Relaxed structures: Fe4Co2SiGe

Shear strain was applied to Fe4Co2SiGe between [001] and [100]. The strain is the decrease of the right angle between them, in hundredths of a radian. Indices refer to the conventional cell of the ordered crystal (P-4m2). On the cubic axes of the simpler crystal in which Si and Ge aren't told apart, [001] is of the type <100> and [100] is of the type <110>. Only the atoms relaxed in the strained cells.

Fe4Co2SiGe (P-4m2), spin-polarized, relaxed in r2SCAN (VASP):
{"group": "P-4m2", "cell": {"a": 3.979, "c": 5.63}, "sites": [["Co", "2g", 0, 0.5, 0.7555], ["Fe", "1a", 0, 0, 0], ["Fe", "1c", 0.5, 0.5, 0.5], ["Fe", "2g", 0, 0.5, 0.2452], ["Ge", "1d", 0, 0, 0.5], ["Si", "1b", 0.5, 0.5, 0]]}

Fe4Co2SiGe (P-4m2), +2.25% shear strain between [001] and [100], spin-polarized, relaxed in r2SCAN (VASP):
{"group": "Pm", "cell": {"a": 3.979, "b": 3.979, "c": 5.631, "beta": 91.29}, "sites": [["Co", "1a", 0.999, 0, 0.5056], ["Co", "1b", 0.4992, 0.5, 0.9945], ["Fe", "1a", 0.0005, 0, 0.9952], ["Fe", "1a", 0.5, 0, 0.75], ["Fe", "1b", 0.5005, 0.5, 0.5048], ["Fe", "1b", 0.9999, 0.5, 0.25], ["Ge", "1a", 0.5004, 0, 0.25], ["Si", "1b", 0.0005, 0.5, 0.75]]}

Fe4Co2SiGe (P-4m2), +2.25% shear strain between [001] and [100], spin-polarized, relaxed in PBEsol (VASP):
{"group": "Pm", "cell": {"a": 3.942, "b": 3.942, "c": 5.6, "beta": 91.29}, "sites": [["Co", "1a", 0.9992, 0, 0.5054], ["Co", "1b", 0.4992, 0.5, 0.9947], ["Fe", "1a", 0.0005, 0, 0.995], ["Fe", "1a", 0.5001, 0, 0.75], ["Fe", "1b", 0, 0.5, 0.25], ["Fe", "1b", 0.5004, 0.5, 0.505], ["Ge", "1a", 0.5003, 0, 0.25], ["Si", "1b", 0.0003, 0.5, 0.75]]}

Fe4Co2SiGe (P-4m2), +4.5% shear strain between [001] and [100], spin-polarized, relaxed in r2SCAN (VASP):
{"group": "Pm", "cell": {"a": 3.98, "b": 3.979, "c": 5.632, "beta": 92.58}, "sites": [["Co", "1a", 0.9981, 0, 0.5055], ["Co", "1b", 0.4984, 0.5, 0.9946], ["Fe", "1a", 0.001, 0, 0.9952], ["Fe", "1a", 0.4999, 0, 0.7499], ["Fe", "1b", 0.501, 0.5, 0.5049], ["Fe", "1b", 0.9998, 0.5, 0.2499], ["Ge", "1a", 0.5009, 0, 0.2499], ["Si", "1b", 0.001, 0.5, 0.7499]]}

Fe4Co2SiGe (P-4m2), +4.5% shear strain between [001] and [100], spin-polarized, relaxed in PBEsol (VASP):
{"group": "Pm", "cell": {"a": 3.943, "b": 3.942, "c": 5.601, "beta": 92.58}, "sites": [["Co", "1a", 0.9983, 0, 0.5055], ["Co", "1b", 0.4984, 0.5, 0.9947], ["Fe", "1a", 0.0009, 0, 0.9949], ["Fe", "1a", 0.5002, 0, 0.75], ["Fe", "1b", 0.0001, 0.5, 0.25], ["Fe", "1b", 0.5008, 0.5, 0.5051], ["Ge", "1a", 0.5006, 0, 0.25], ["Si", "1b", 0.0006, 0.5, 0.7499]]}

Fe4Co2SiGe (P-4m2), +6.75% shear strain between [001] and [100], spin-polarized, relaxed in r2SCAN (VASP):
{"group": "Pm", "cell": {"a": 3.981, "b": 3.979, "c": 5.634, "beta": 93.87}, "sites": [["Co", "1a", 0.9972, 0, 0.5056], ["Co", "1b", 0.4976, 0.5, 0.9946], ["Fe", "1a", 0.0013, 0, 0.9954], ["Fe", "1a", 0.4998, 0, 0.7499], ["Fe", "1b", 0.5015, 0.5, 0.505], ["Fe", "1b", 0.9997, 0.5, 0.2499], ["Ge", "1a", 0.5013, 0, 0.2498], ["Si", "1b", 0.0015, 0.5, 0.7498]]}

Fe4Co2SiGe (P-4m2), +6.75% shear strain between [001] and [100], spin-polarized, relaxed in PBEsol (VASP):
{"group": "Pm", "cell": {"a": 3.944, "b": 3.942, "c": 5.602, "beta": 93.87}, "sites": [["Co", "1a", 0.9975, 0, 0.5056], ["Co", "1b", 0.4977, 0.5, 0.9947], ["Fe", "1a", 0.0013, 0, 0.9949], ["Fe", "1a", 0.5002, 0, 0.7499], ["Fe", "1b", 0.0002, 0.5, 0.2499], ["Fe", "1b", 0.5012, 0.5, 0.5051], ["Ge", "1a", 0.501, 0, 0.2499], ["Si", "1b", 0.0009, 0.5, 0.7498]]}
